Relaxed structures from a DFT study of these cases:
- MoO2Cl2 adsorbed on a full inhibitor layer of butyltrihydroxysilane (bound by Si(nBu)(OH)3 + NH2* → SiC4H11O3* + NH3; 3.4 per nm²) on amorphous Si3N4 with 4.3 NH2 and 4.3 NH per nm²
- the reaction [C4H10O3Si]H* + MoO2Cl2 → [C4H10O3Si]MoO2Cl* + HCl at a full inhibitor layer of butyltrihydroxysilane (bound by Si(nBu)(OH)3 + NH2* → SiC4H11O3* + NH3; 3.4 per nm²) on amorphous Si3N4 with 4.3 NH2 and 4.3 NH per nm²
- the reaction N-H* + MoO2Cl2 → N-MoO2Cl* + HCl at a full inhibitor layer of butyltrihydroxysilane (bound by Si(nBu)(OH)3 + NH2* → SiC4H11O3* + NH3; 3.4 per nm²) on amorphous Si3N4 with 4.3 NH2 and 4.3 NH per nm²
- MoO2Cl2 adsorbed on a full inhibitor layer of butyltrihydroxysilane (bound by Si(nBu)(OH)3 + NH2* → SiC4H11O3* + NH3; 3.4 per nm²), less one molecule per cell, on amorphous Si3N4 with 4.3 NH2 and 4.3 NH per nm²
- the reaction N-H* + MoO2Cl2 → N-MoO2Cl* + HCl at a full inhibitor layer of butyltrihydroxysilane (bound by Si(nBu)(OH)3 + NH2* → SiC4H11O3* + NH3; 3.4 per nm²), less one molecule per cell, on amorphous Si3N4 with 4.3 NH2 and 4.3 NH per nm²
- the reaction [C4H10O3Si]H* + MoO2Cl2 → [C4H10O3Si]MoO2Cl* + HCl at a full inhibitor layer of butyltrihydroxysilane (bound by Si(nBu)(OH)3 + NH2* → SiC4H11O3* + NH3; 3.4 per nm²), less one molecule per cell, on amorphous Si3N4 with 4.3 NH2 and 4.3 NH per nm²

They can include metastable forms and reference structures, such as a clean host or a free molecule. Learned potentials proposed many of the starting structures, and made any amorphous part.

A slab (C12Cl2H55MoN43O11Si34), relaxed in r2SCAN+rVV10 with the first 39 atoms held:
158
Lattice="10.7284 0 0 0.5929 10.8538 0 0 0 27.5" pbc="T T F"
H 2.188 4.547 6
H 5.754 2.33 6.18
H 10.494 4.261 6.169
H 3.997 7.335 6.398
H 6.981 8.052 6.417
H 3.483 2.948 6.589
H 6.258 10.457 6.727
H 5.228 4.859 6.786
Si 1.007 4.577 6.898
H 1.956 8.568 7.009
H 10.335 1.802 7.178
N 3.734 6.919 7.282
Si 5.192 1.868 7.478
N 3.711 2.662 7.536
N 8.811 6.255 7.483
H 2.967 10.382 7.474
N 5.474 0.144 7.553
H 8.732 0.884 7.605
H 11.187 8.916 7.608
N 0.959 6.191 7.706
Si 7.428 7.49 7.714
N 8.138 0.096 7.828
Si 4.791 5.75 7.882
Si 2.231 7.385 7.867
N 10.335 8.554 8.019
N 1.193 3.546 8.275
Si 10.277 6.88 8.401
N 3.258 10.443 8.433
Si 10.619 2.415 8.501
N 6.178 6.616 8.522
Si 6.697 0.455 8.707
N 6.376 2.136 8.839
Si 2.889 3.427 8.774
Si 9.291 9.658 8.783
Si 8.696 4.95 8.914
N 7.897 8.588 8.904
N 9.094 3.269 8.985
N 3.942 4.813 9.137
N 2.371 7.853 9.543
Si 2.277 0.798 9.618
N 0.559 1.153 9.564
Si 3.481 9.263 9.633
Si 7.488 3.033 9.846
N 9.786 5.967 9.792
N 7.271 4.744 9.888
N 3.113 2.261 9.987
N 4.979 8.642 9.999
Si 6.634 8.933 10.029
Si 6.415 6.199 10.217
N 7.105 10.541 10.338
N 9.649 10.559 10.291
Si 3.911 5.086 10.816
N 3.43 10.56 10.816
Si 10.532 0.277 10.886
Si 1.967 7.05 11.093
N 6.972 7.616 11.121
N 4.994 6.278 11.219
N 2.284 5.322 11.265
N 7.744 2.478 11.483
Si 10.004 5.755 11.461
Si 8.437 10.351 11.49
Si 3.647 2.453 11.62
Si 4.757 7.94 11.615
N 0.97 9.676 11.578
N 4.632 3.808 11.663
N 11.112 7.043 11.731
N 10.471 4.119 11.851
N 3.054 7.964 12.146
N 4.73 1.272 12.223
N 10.469 1.347 12.268
Si 9.409 2.755 12.318
N 8.977 8.868 12.279
Si 4.365 10.708 12.29
Si 1.41 4.236 12.353
Si 10.638 8.562 12.372
N 2.186 2.685 12.513
N 8.685 6.051 12.511
Si 7.911 7.554 12.536
Si 6.428 1.728 12.55
H 4.855 4.194 12.574
N 5.25 9.283 12.618
Si 2.147 9.35 12.802
N 7.376 0.364 12.885
Si 1.262 1.404 13.217
N 2.902 10.823 13.31
H 8.664 5.523 13.378
H 5.704 9.153 13.513
H 3.482 6.729 13.725
N 0.869 8.762 13.835
H 8.021 10.735 13.772
O 1.405 4.889 13.851
O 7.115 7.702 13.948
N 8.992 3.053 13.973
N 6.227 2.654 14.08
H 5.408 3.26 14.118
H 7.079 3.217 14.233
H 9.633 3.679 14.449
O 3.772 6.04 14.351
H 8.943 2.196 14.52
H 0.951 8.015 14.515
O 0.926 1.835 14.753
H 10.983 9.986 14.854
Si 2.588 5.094 14.973
O 4.498 0.845 15.2
H 2.787 2.9 15.228
O 3.377 3.667 15.239
O 8.227 5.911 15.547
Si 7.724 7.469 15.478
O 10.636 10.69 15.472
O 9.131 8.273 15.625
H 9.222 9.228 15.749
O 7.152 0.547 15.8
H 7.629 5.25 15.922
H 2.512 0.086 16.008
Si 0.426 0.89 16.032
Mo 5.807 1.538 16.034
H 0.963 6.457 16.139
H 5.875 8.833 16.231
C 1.767 5.79 16.474
O 1.77 0.168 16.619
H 5.65 7.17 16.707
C 6.399 7.971 16.666
Cl 6.306 3.732 16.818
H 9.576 2.553 16.879
H 3.174 7.358 16.947
H 1.248 4.968 16.985
C 10.333 1.903 17.336
C 2.692 6.516 17.458
H 0.34 2.571 17.799
H 3.499 5.841 17.765
H 10.842 7.728 17.768
H 8.965 0.336 17.927
H 1.385 8.95 17.857
H 7.598 9.159 18.02
C 6.899 8.314 18.075
Cl 5.18 1.046 18.173
H 8.442 6.812 18.178
C 9.67 1.024 18.408
C 0.928 8.11 18.388
C 1.968 7.039 18.699
H 6.059 8.659 18.687
H 6.894 6.298 18.823
C 7.586 7.148 18.776
H 10.428 0.394 18.887
H 8.17 2.447 18.992
H 1.495 6.197 19.218
H 0.482 8.499 19.305
H 2.712 7.448 19.389
C 8.932 1.824 19.475
H 9.632 2.514 19.958
H 7.56 0.249 20.051
H 8.766 8.346 20.138
C 8.059 7.514 20.175
C 8.28 0.926 20.517
H 8.555 6.675 20.665
H 7.22 7.823 20.804
H 9.027 0.314 21.029
H 7.748 1.506 21.273

A slab (C12Cl2H55MoN43O11Si34), relaxed in r2SCAN+rVV10 with the first 39 atoms held:
158
Lattice="10.7284 0 0 0.5929 10.8538 0 0 0 27.5" pbc="T T F"
H 2.188 4.547 6
H 5.754 2.33 6.18
H 10.494 4.261 6.169
H 3.997 7.335 6.398
H 6.981 8.052 6.417
H 3.483 2.948 6.589
H 6.258 10.457 6.727
H 5.228 4.859 6.786
Si 1.007 4.577 6.898
H 1.956 8.568 7.009
H 10.335 1.802 7.178
N 3.734 6.919 7.282
Si 5.192 1.868 7.478
N 3.711 2.662 7.536
N 8.811 6.255 7.483
H 2.967 10.382 7.474
N 5.474 0.144 7.553
H 8.732 0.884 7.605
H 11.187 8.916 7.608
N 0.959 6.191 7.706
Si 7.428 7.49 7.714
N 8.138 0.096 7.828
Si 4.791 5.75 7.882
Si 2.231 7.385 7.867
N 10.335 8.554 8.019
N 1.193 3.546 8.275
Si 10.277 6.88 8.401
N 3.258 10.443 8.433
Si 10.619 2.415 8.501
N 6.178 6.616 8.522
Si 6.697 0.455 8.707
N 6.376 2.136 8.839
Si 2.889 3.427 8.774
Si 9.291 9.658 8.783
Si 8.696 4.95 8.914
N 7.897 8.588 8.904
N 9.094 3.269 8.985
N 3.942 4.813 9.137
N 2.371 7.853 9.543
Si 2.269 0.797 9.611
N 0.549 1.151 9.565
Si 3.484 9.263 9.638
Si 7.497 3.032 9.836
N 9.799 5.953 9.797
N 7.27 4.741 9.887
N 3.107 2.258 9.976
N 4.981 8.644 10.021
Si 6.64 8.921 10.043
Si 6.418 6.202 10.217
N 7.104 10.537 10.344
N 9.639 10.544 10.308
Si 3.901 5.106 10.811
N 3.422 10.569 10.808
Si 10.523 0.271 10.889
Si 1.955 7.066 11.101
N 7.024 7.591 11.1
N 4.994 6.29 11.217
N 2.274 5.338 11.266
N 7.775 2.472 11.464
Si 10.011 5.76 11.474
Si 8.423 10.356 11.518
Si 3.641 2.45 11.602
Si 4.707 7.939 11.634
N 0.953 9.684 11.604
N 4.592 3.827 11.681
N 11.101 7.057 11.751
N 10.501 4.142 11.924
N 3.029 7.991 12.129
N 4.735 1.278 12.194
N 10.474 1.345 12.271
Si 9.428 2.75 12.317
N 8.953 8.871 12.333
Si 4.368 10.71 12.271
Si 1.454 4.243 12.38
Si 10.621 8.574 12.397
Si 6.43 1.741 12.512
N 2.182 2.665 12.5
N 8.69 6.045 12.529
H 4.648 4.241 12.609
Si 7.891 7.538 12.553
N 5.263 9.284 12.606
Si 2.14 9.347 12.817
N 7.374 0.395 12.913
Si 1.271 1.381 13.211
N 2.915 10.816 13.302
H 8.637 5.458 13.35
H 5.543 9.15 13.568
H 5.731 3.654 13.755
H 7.902 10.696 13.771
N 6.287 2.826 13.933
O 1.636 4.839 13.912
O 7.041 7.611 13.942
N 0.857 8.764 13.865
N 9.021 3.039 13.984
H 7.248 3.19 14.125
O 4.106 5.655 14.253
H 8.91 2.178 14.517
H 9.723 3.594 14.462
H 1.001 7.977 14.489
O 0.963 1.804 14.763
H 4.902 5.733 14.803
H 11.03 9.964 14.934
H 2.837 2.568 15.028
Si 2.891 4.81 14.961
O 4.8 0.791 15.095
O 3.524 3.254 15.091
O 8.113 9.554 15.368
Si 7.383 8.11 15.486
O 10.678 10.663 15.564
H 5.064 8.811 15.651
H 8.992 9.839 15.671
Mo 5.544 2.099 15.88
Si 0.418 0.931 16.082
H 0.694 6.64 16.088
O 8.42 7.036 16.159
O 7.064 1.523 16.298
Cl 6.144 4.527 16.347
H 2.209 7.516 16.343
C 5.753 8.316 16.349
H 8.033 6.191 16.421
H 5.309 7.333 16.548
C 2.362 5.371 16.631
H 9.574 2.707 16.676
C 1.59 6.691 16.721
O 1.689 0.156 16.751
H 2.46 0.65 17.052
H 1.751 4.562 17.054
C 10.276 2.079 17.238
H 3.259 5.408 17.262
H 6.24 10.13 17.4
H 10.225 8.302 17.617
C 5.819 9.149 17.639
H 0.272 2.768 17.69
H 8.857 0.579 17.877
Cl 4.364 2.096 17.882
H 1.012 9.163 17.915
H 4.799 9.329 17.999
C 1.152 7.015 18.147
C 11.119 8.328 18.245
C 9.497 1.34 18.336
H 7.677 8.384 18.433
H 8.003 2.869 18.489
H 0.532 6.19 18.516
H 6.105 6.422 18.491
H 2.039 7.044 18.789
C 6.64 8.521 18.764
H 10.193 0.802 18.989
C 8.623 2.273 19.167
C 6.081 7.194 19.262
H 10.801 8.528 19.27
H 7.062 0.842 19.599
H 5.042 7.308 19.582
H 6.681 9.231 19.595
H 9.259 2.983 19.708
C 7.73 1.518 20.14
H 6.651 6.819 20.113
H 7.109 2.197 20.727
H 8.32 0.915 20.835

A slab (C12H55N43O9Si34), relaxed in r2SCAN+rVV10 with the first 39 atoms held:
153
Lattice="10.7284 0 0 0.5929 10.8538 0 0 0 27.5" pbc="T T F"
H 2.188 4.547 6
H 5.754 2.33 6.18
H 10.494 4.261 6.169
H 3.997 7.335 6.398
H 6.981 8.052 6.417
H 3.483 2.948 6.589
H 6.258 10.457 6.727
H 5.228 4.859 6.786
Si 1.007 4.577 6.898
H 1.956 8.568 7.009
H 10.335 1.802 7.178
N 3.734 6.919 7.282
Si 5.192 1.868 7.478
N 3.711 2.662 7.536
N 8.811 6.255 7.483
H 2.967 10.382 7.474
N 5.474 0.144 7.553
H 8.732 0.884 7.605
H 11.187 8.916 7.608
N 0.959 6.191 7.706
Si 7.428 7.49 7.714
N 8.138 0.096 7.828
Si 4.791 5.75 7.882
Si 2.231 7.385 7.867
N 10.335 8.554 8.019
N 1.193 3.546 8.275
Si 10.277 6.88 8.401
N 3.258 10.443 8.433
Si 10.619 2.415 8.501
N 6.178 6.616 8.522
Si 6.697 0.455 8.707
N 6.376 2.136 8.839
Si 2.889 3.427 8.774
Si 9.291 9.658 8.783
Si 8.696 4.95 8.914
N 7.897 8.588 8.904
N 9.094 3.269 8.985
N 3.942 4.813 9.137
N 2.371 7.853 9.543
Si 2.267 0.797 9.613
N 0.547 1.144 9.556
Si 3.483 9.261 9.637
Si 7.495 3.028 9.848
N 9.799 5.957 9.791
N 7.279 4.744 9.903
N 3.097 2.254 9.984
N 4.978 8.637 10.017
Si 6.636 8.923 10.035
Si 6.416 6.198 10.212
N 7.099 10.535 10.34
N 9.639 10.538 10.305
Si 3.921 5.088 10.827
N 3.417 10.563 10.818
Si 10.517 0.281 10.881
Si 1.971 7.055 11.093
N 7.02 7.592 11.096
N 5.007 6.28 11.233
N 2.293 5.334 11.277
N 7.787 2.467 11.472
Si 10.034 5.754 11.459
Si 8.419 10.36 11.508
Si 3.659 2.441 11.612
N 4.63 3.79 11.612
Si 4.713 7.933 11.63
N 0.96 9.699 11.599
N 11.112 7.06 11.727
N 10.512 4.127 11.857
N 3.035 7.993 12.118
N 4.734 1.266 12.248
N 10.472 1.356 12.257
Si 9.421 2.765 12.294
N 8.97 8.868 12.329
Si 4.377 10.707 12.27
Si 1.447 4.243 12.371
Si 10.638 8.573 12.373
N 2.194 2.677 12.519
H 5.062 4.027 12.501
Si 7.915 7.538 12.523
Si 6.444 1.775 12.584
N 8.763 6.071 12.573
N 5.258 9.275 12.608
Si 2.152 9.351 12.798
N 7.373 0.381 12.901
H 8.395 5.277 13.087
Si 1.262 1.396 13.195
N 2.922 10.817 13.332
H 5.677 9.147 13.517
N 0.871 8.754 13.85
H 7.914 10.701 13.763
N 6.184 2.85 13.872
N 9.021 3.187 13.929
O 1.493 4.872 13.896
O 7.075 7.631 13.927
H 6.916 3.434 14.243
H 5.319 2.86 14.398
H 9.838 3.551 14.409
H 1.032 7.948 14.444
H 8.662 2.415 14.483
O 3.775 5.925 14.595
O 0.862 1.783 14.736
H 10.918 9.91 14.841
H 9.265 6.465 14.894
Si 2.624 4.866 15.083
O 3.377 3.411 15.237
H 4.54 6.072 15.155
H 2.778 2.655 15.29
Si 7.668 7.939 15.439
O 10.533 10.626 15.445
O 9.034 7.045 15.63
O 8 9.521 15.612
H 8.915 9.872 15.629
H 2.859 10.64 15.89
Si 0.328 0.836 15.991
H 0.708 7.078 16.168
H 5.38 7.95 16.186
H 6.139 6.404 16.54
O 1.663 0.088 16.579
C 6.29 7.491 16.597
C 1.843 5.316 16.701
H 9.662 2.656 16.783
H 0.958 4.679 16.836
H 2.328 7.428 16.762
C 1.454 6.78 16.91
C 10.276 1.897 17.284
H 2.543 5.006 17.487
H 10.572 8.871 17.719
H 8.66 0.537 17.754
H 0.334 2.451 17.809
H 7.816 5.39 17.781
C 6.46 7.924 18.059
H 6.518 9.016 18.093
H 8.595 7.699 18.231
C 9.411 1.128 18.29
C 0.856 7.044 18.287
H 10.684 6.428 18.395
C 0.518 8.511 18.501
H 1.415 9.132 18.458
H 5.567 7.64 18.628
H 8.096 2.764 18.744
C 7.696 7.34 18.741
H 10.031 0.406 18.833
C 7.714 5.817 18.782
H 1.558 6.703 19.057
H 6.795 5.423 19.226
C 8.706 2.036 19.29
H 8.552 5.447 19.375
H 10.76 8.677 19.465
H 7.06 0.698 19.73
H 9.454 2.618 19.84
H 7.748 7.736 19.759
C 7.833 1.257 20.264
H 8.427 0.536 20.831
H 7.336 1.916 20.978

A slab (C12H55N43O9Si34), relaxed in r2SCAN+rVV10 with the first 39 atoms held:
153
Lattice="10.7284 0 0 0.5929 10.8538 0 0 0 27.5" pbc="T T F"
H 2.188 4.547 6
H 5.754 2.33 6.18
H 10.494 4.261 6.169
H 3.997 7.335 6.398
H 6.981 8.052 6.417
H 3.483 2.948 6.589
H 6.258 10.457 6.727
H 5.228 4.859 6.786
Si 1.007 4.577 6.898
H 1.956 8.568 7.009
H 10.335 1.802 7.178
N 3.734 6.919 7.282
Si 5.192 1.868 7.478
N 3.711 2.662 7.536
N 8.811 6.255 7.483
H 2.967 10.382 7.474
N 5.474 0.144 7.553
H 8.732 0.884 7.605
H 11.187 8.916 7.608
N 0.959 6.191 7.706
Si 7.428 7.49 7.714
N 8.138 0.096 7.828
Si 4.791 5.75 7.882
Si 2.231 7.385 7.867
N 10.335 8.554 8.019
N 1.193 3.546 8.275
Si 10.277 6.88 8.401
N 3.258 10.443 8.433
Si 10.619 2.415 8.501
N 6.178 6.616 8.522
Si 6.697 0.455 8.707
N 6.376 2.136 8.839
Si 2.889 3.427 8.774
Si 9.291 9.658 8.783
Si 8.696 4.95 8.914
N 7.897 8.588 8.904
N 9.094 3.269 8.985
N 3.942 4.813 9.137
N 2.371 7.853 9.543
N 0.546 1.138 9.549
Si 2.266 0.796 9.617
Si 3.483 9.262 9.631
Si 7.499 3.026 9.849
N 9.797 5.961 9.787
N 7.278 4.743 9.9
N 3.078 2.263 10.002
N 4.979 8.638 10
Si 6.636 8.931 10.028
Si 6.415 6.195 10.212
N 7.098 10.539 10.337
N 9.641 10.541 10.303
Si 3.92 5.081 10.824
N 3.423 10.558 10.816
Si 10.524 0.274 10.877
Si 1.971 7.054 11.09
N 6.981 7.607 11.112
N 5.002 6.274 11.227
N 2.299 5.333 11.29
N 7.795 2.461 11.468
Si 10.03 5.751 11.452
Si 8.421 10.36 11.506
Si 3.655 2.447 11.629
N 4.632 3.789 11.613
Si 4.756 7.936 11.613
N 0.972 9.683 11.577
N 0.386 7.054 11.724
N 10.51 4.118 11.831
N 3.053 7.971 12.142
N 4.733 1.272 12.262
N 10.488 1.352 12.25
Si 9.429 2.759 12.289
N 8.971 8.86 12.303
Si 4.382 10.708 12.271
Si 1.427 4.256 12.384
Si 10.638 8.57 12.369
H 5.088 4.023 12.491
N 8.741 6.061 12.539
Si 7.912 7.537 12.526
Si 6.453 1.776 12.588
N 2.21 2.7 12.586
N 5.257 9.279 12.608
Si 2.149 9.358 12.796
N 7.373 0.374 12.901
H 8.41 5.281 13.097
Si 1.257 1.393 13.22
N 2.929 10.819 13.322
H 5.707 9.151 13.503
H 3.337 6.87 13.708
N 6.224 2.882 13.849
N 0.862 8.782 13.836
H 7.914 10.694 13.765
N 9.054 3.184 13.929
O 1.392 4.929 13.884
O 7.077 7.638 13.924
H 6.981 3.457 14.187
H 5.385 2.94 14.408
H 9.879 3.547 14.395
H 8.707 2.413 14.493
H 0.987 8.035 14.51
O 3.521 6.421 14.555
H 3.046 3.069 14.661
O 0.846 1.734 14.757
H 10.826 9.95 14.897
Si 2.569 5.183 15.018
H 9.291 6.448 14.978
O 3.476 3.809 15.109
Si 7.684 7.968 15.43
O 9.14 7.207 15.551
O 7.952 9.57 15.556
H 2.936 10.557 15.552
O 10.513 10.636 15.551
H 8.852 9.931 15.685
Si 0.454 0.726 16.02
H 5.429 7.796 16.244
H 0.672 7.338 16.312
O 2.378 10.682 16.331
H 6.313 6.341 16.594
C 6.389 7.435 16.634
C 1.854 5.559 16.683
H 2.342 7.667 16.758
H 0.986 4.908 16.851
C 1.486 7.018 16.97
H 10.067 2.549 17.162
H 2.604 5.226 17.413
C 10.705 1.72 17.495
H 1.859 2.796 17.612
H 10.662 9.075 17.997
H 10.076 1.104 18.148
H 8.735 7.67 18.122
C 6.595 7.908 18.077
H 6.624 9.003 18.099
C 1.176 2.262 18.283
C 1.023 7.246 18.406
H 1.586 9.332 18.543
H 10.868 6.625 18.597
H 1.754 1.421 18.68
H 7.849 6.267 18.671
C 7.867 7.362 18.715
H 5.734 7.611 18.686
C 0.701 8.709 18.686
H 10.944 4.04 19.017
H 1.799 6.895 19.095
C 0.769 3.186 19.425
H 2.671 4.211 19.592
H 11.065 8.853 19.705
H 10.798 2.656 20.081
C 1.96 3.683 20.231
C 8.048 7.817 20.155
H 8.119 8.906 20.215
H 8.955 7.401 20.596
H 2.493 2.85 20.696
H 7.203 7.507 20.774
H 1.654 4.368 21.023

A slab (C12H55N43O9Si34), relaxed in r2SCAN+rVV10 with the first 39 atoms held:
153
Lattice="10.7284 0 0 0.5929 10.8538 0 0 0 27.5" pbc="T T F"
H 2.188 4.547 6
H 5.754 2.33 6.18
H 10.494 4.261 6.169
H 3.997 7.335 6.398
H 6.981 8.052 6.417
H 3.483 2.948 6.589
H 6.258 10.457 6.727
H 5.228 4.859 6.786
Si 1.007 4.577 6.898
H 1.956 8.568 7.009
H 10.335 1.802 7.178
N 3.734 6.919 7.282
Si 5.192 1.868 7.478
N 3.711 2.662 7.536
N 8.811 6.255 7.483
H 2.967 10.382 7.474
N 5.474 0.144 7.553
H 8.732 0.884 7.605
H 11.187 8.916 7.608
N 0.959 6.191 7.706
Si 7.428 7.49 7.714
N 8.138 0.096 7.828
Si 4.791 5.75 7.882
Si 2.231 7.385 7.867
N 10.335 8.554 8.019
N 1.193 3.546 8.275
Si 10.277 6.88 8.401
N 3.258 10.443 8.433
Si 10.619 2.415 8.501
N 6.178 6.616 8.522
Si 6.697 0.455 8.707
N 6.376 2.136 8.839
Si 2.889 3.427 8.774
Si 9.291 9.658 8.783
Si 8.696 4.95 8.914
N 7.897 8.588 8.904
N 9.094 3.269 8.985
N 3.942 4.813 9.137
N 2.371 7.853 9.543
Si 2.263 0.795 9.614
N 0.545 1.145 9.557
Si 3.481 9.261 9.634
Si 7.493 3.029 9.85
N 9.789 5.971 9.788
N 7.276 4.748 9.897
N 3.093 2.254 9.986
N 4.978 8.636 9.986
Si 6.628 8.939 10.015
Si 6.411 6.2 10.219
N 7.1 10.541 10.335
N 9.645 10.538 10.298
Si 3.923 5.074 10.824
N 3.403 10.556 10.819
Si 10.522 0.277 10.883
Si 1.992 7.054 11.095
N 4.999 6.269 11.228
N 6.931 7.644 11.158
N 2.303 5.329 11.287
Si 10.029 5.752 11.449
N 7.779 2.461 11.469
Si 8.428 10.35 11.496
Si 3.65 2.438 11.618
N 4.636 3.777 11.61
Si 4.802 7.942 11.624
N 0.966 9.685 11.592
N 0.401 7.045 11.724
N 10.501 4.118 11.821
N 3.075 7.98 12.146
N 4.718 1.257 12.255
N 10.46 1.352 12.26
Si 9.41 2.769 12.284
N 8.981 8.853 12.291
Si 4.343 10.71 12.285
Si 1.424 4.237 12.357
Si 10.645 8.556 12.361
N 2.184 2.68 12.522
H 5.061 4.023 12.499
N 8.715 6.05 12.506
Si 6.433 1.763 12.579
Si 7.924 7.536 12.551
N 5.196 9.282 12.676
Si 2.149 9.348 12.803
N 7.323 0.337 12.879
H 6.105 9.44 13.081
Si 1.247 1.403 13.207
H 8.555 5.351 13.225
N 2.894 10.824 13.332
H 3.411 6.747 13.777
N 0.868 8.739 13.843
H 7.992 10.741 13.789
N 6.21 2.825 13.879
N 9.033 3.214 13.917
O 1.397 4.878 13.872
O 7.111 7.664 13.947
H 6.911 3.495 14.152
H 5.337 2.907 14.383
H 9.861 3.567 14.387
H 8.639 2.477 14.493
O 3.636 6.18 14.536
H 1.01 7.945 14.457
O 0.862 1.798 14.746
H 10.95 9.919 14.837
Si 2.571 5.042 15.012
H 2.909 2.866 15.241
O 3.454 3.657 15.155
H 4.99 8.925 15.346
O 7.982 9.718 15.446
O 10.56 10.628 15.441
Si 7.274 8.253 15.478
H 8.931 9.915 15.582
Si 0.313 0.871 16.005
H 2.861 10.66 16.045
H 11.038 6.915 16.09
H 5.101 7.455 16.244
C 5.562 8.444 16.15
O 8.285 7.258 16.306
H 7.968 6.381 16.53
C 1.803 5.443 16.648
H 1.871 7.601 16.553
O 1.631 0.163 16.674
H 9.799 2.828 16.72
C 1.143 6.815 16.797
H 1.08 4.651 16.887
C 10.187 1.946 17.245
H 8.327 0.835 17.295
H 5.781 10.276 17.262
H 2.6 5.342 17.396
C 5.431 9.255 17.446
H 10.008 8.7 17.677
H 4.371 9.335 17.717
C 9.042 1.266 18.006
H 0.204 2.331 17.951
H 5.954 6.55 18.209
C 0.602 7.069 18.201
H 0.878 9.215 18.22
H 7.901 3.051 18.355
H 10.534 6.344 18.408
C 10.809 8.486 18.387
H 7.272 8.676 18.419
H 9.432 0.421 18.583
C 6.197 8.675 18.635
C 8.3 2.213 18.941
H 1.397 6.866 18.927
H 6.446 1.091 18.986
C 5.752 7.266 19.009
H 4.676 7.237 19.206
H 10.414 8.638 19.394
H 6.059 9.336 19.496
C 7.167 1.521 19.686
H 9.008 2.649 19.654
H 6.265 6.91 19.904
H 7.549 0.706 20.305
H 6.629 2.212 20.337

A slab (C12ClH54MoN43O11Si34), relaxed in r2SCAN+rVV10 with the first 39 atoms held:
156
Lattice="10.7284 0 0 0.5929 10.8538 0 0 0 27.5" pbc="T T F"
H 2.188 4.547 6
H 5.754 2.33 6.18
H 10.494 4.261 6.169
H 3.997 7.335 6.398
H 6.981 8.052 6.417
H 3.483 2.948 6.589
H 6.258 10.457 6.727
H 5.228 4.859 6.786
Si 1.007 4.577 6.898
H 1.956 8.568 7.009
H 10.335 1.802 7.178
N 3.734 6.919 7.282
Si 5.192 1.868 7.478
N 3.711 2.662 7.536
N 8.811 6.255 7.483
H 2.967 10.382 7.474
N 5.474 0.144 7.553
H 8.732 0.884 7.605
H 11.187 8.916 7.608
N 0.959 6.191 7.706
Si 7.428 7.49 7.714
N 8.138 0.096 7.828
Si 4.791 5.75 7.882
Si 2.231 7.385 7.867
N 10.335 8.554 8.019
N 1.193 3.546 8.275
Si 10.277 6.88 8.401
N 3.258 10.443 8.433
Si 10.619 2.415 8.501
N 6.178 6.616 8.522
Si 6.697 0.455 8.707
N 6.376 2.136 8.839
Si 2.889 3.427 8.774
Si 9.291 9.658 8.783
Si 8.696 4.95 8.914
N 7.897 8.588 8.904
N 9.094 3.269 8.985
N 3.942 4.813 9.137
N 2.371 7.853 9.543
N 0.545 1.137 9.548
Si 2.261 0.792 9.613
Si 3.488 9.26 9.631
Si 7.495 3.033 9.836
N 9.794 5.962 9.789
N 7.273 4.744 9.887
N 3.072 2.263 9.997
N 4.983 8.638 10.01
Si 6.642 8.928 10.038
Si 6.423 6.202 10.22
N 7.104 10.539 10.336
N 9.646 10.54 10.303
Si 3.926 5.084 10.825
N 3.421 10.557 10.808
Si 10.53 0.269 10.883
Si 1.971 7.058 11.097
N 6.997 7.609 11.124
N 5.005 6.277 11.236
N 2.304 5.332 11.295
N 7.781 2.473 11.457
Si 10.016 5.755 11.456
Si 8.429 10.358 11.506
Si 3.658 2.445 11.609
N 4.647 3.787 11.619
Si 4.754 7.942 11.627
N 0.965 9.677 11.593
N 0.384 7.049 11.731
N 10.498 4.12 11.844
N 4.733 1.267 12.222
N 10.498 1.36 12.244
N 3.052 7.97 12.153
Si 9.425 2.752 12.287
N 8.967 8.871 12.325
Si 4.367 10.708 12.27
Si 1.419 4.257 12.378
Si 10.634 8.563 12.388
Si 6.44 1.765 12.529
H 5.013 4.049 12.532
N 8.704 6.044 12.512
N 2.228 2.708 12.593
Si 7.913 7.538 12.56
N 5.26 9.289 12.608
Si 2.146 9.358 12.814
N 7.39 0.402 12.889
Si 1.265 1.393 13.235
H 8.6 5.409 13.293
N 2.916 10.827 13.303
H 5.633 9.23 13.547
H 7.798 10.688 13.714
H 3.263 6.958 13.85
N 0.871 8.756 13.85
N 6.24 2.834 13.894
N 9.017 3.1 13.943
O 1.389 4.91 13.884
O 7.11 7.604 13.969
H 3.214 3.284 14.114
H 7.165 3.283 14.068
H 9.775 3.588 14.412
H 8.841 2.254 14.482
H 1.021 7.992 14.499
O 0.832 1.772 14.749
O 3.657 3.925 14.715
O 3.258 6.607 14.761
H 10.957 9.947 14.89
Si 2.562 5.159 15.013
O 6.792 9.848 15.151
O 4.127 1.365 15.441
Si 7.31 8.311 15.451
O 10.575 10.6 15.545
Mo 5.413 2.455 15.609
H 6.889 10.537 15.827
O 8.879 8.325 15.88
H 9.371 9.166 15.87
H 5.632 6.7 16.021
Si 0.34 0.864 16.051
H 2.506 0.365 16.232
O 6.628 1.508 16.345
H 10.506 5.05 16.294
H 0.41 6.665 16.52
C 6.209 7.406 16.626
O 1.671 0.15 16.666
H 9.582 2.678 16.701
C 1.899 5.084 16.728
H 4.644 8.906 16.73
C 0.479 5.638 16.9
H 1.935 4.043 17.07
Cl 5.295 4.082 17.222
C 10.199 1.96 17.257
H 6.811 6.805 17.313
H 2.594 5.633 17.373
C 5.236 8.292 17.418
H 8.607 0.579 17.715
H 0.216 2.561 17.789
H 4.515 7.651 17.938
H 8.64 5.343 17.963
H 6.654 9.838 17.953
H 9.124 7.031 18.139
C 9.303 1.224 18.259
C 10.75 5.618 18.355
C 5.914 9.191 18.445
H 7.981 2.894 18.483
C 9.293 6.022 18.52
H 4.362 10.705 18.528
H 10.905 4.612 18.762
H 9.909 0.563 18.891
H 0.666 6.285 18.938
C 8.501 2.181 19.133
H 6.488 8.569 19.143
C 4.913 10.049 19.206
H 6.763 0.929 19.372
H 8.983 5.991 19.566
H 4.178 9.422 19.715
H 9.184 2.771 19.754
C 7.481 1.46 20
H 5.401 10.67 19.959
H 6.922 2.154 20.631
H 7.959 0.725 20.652
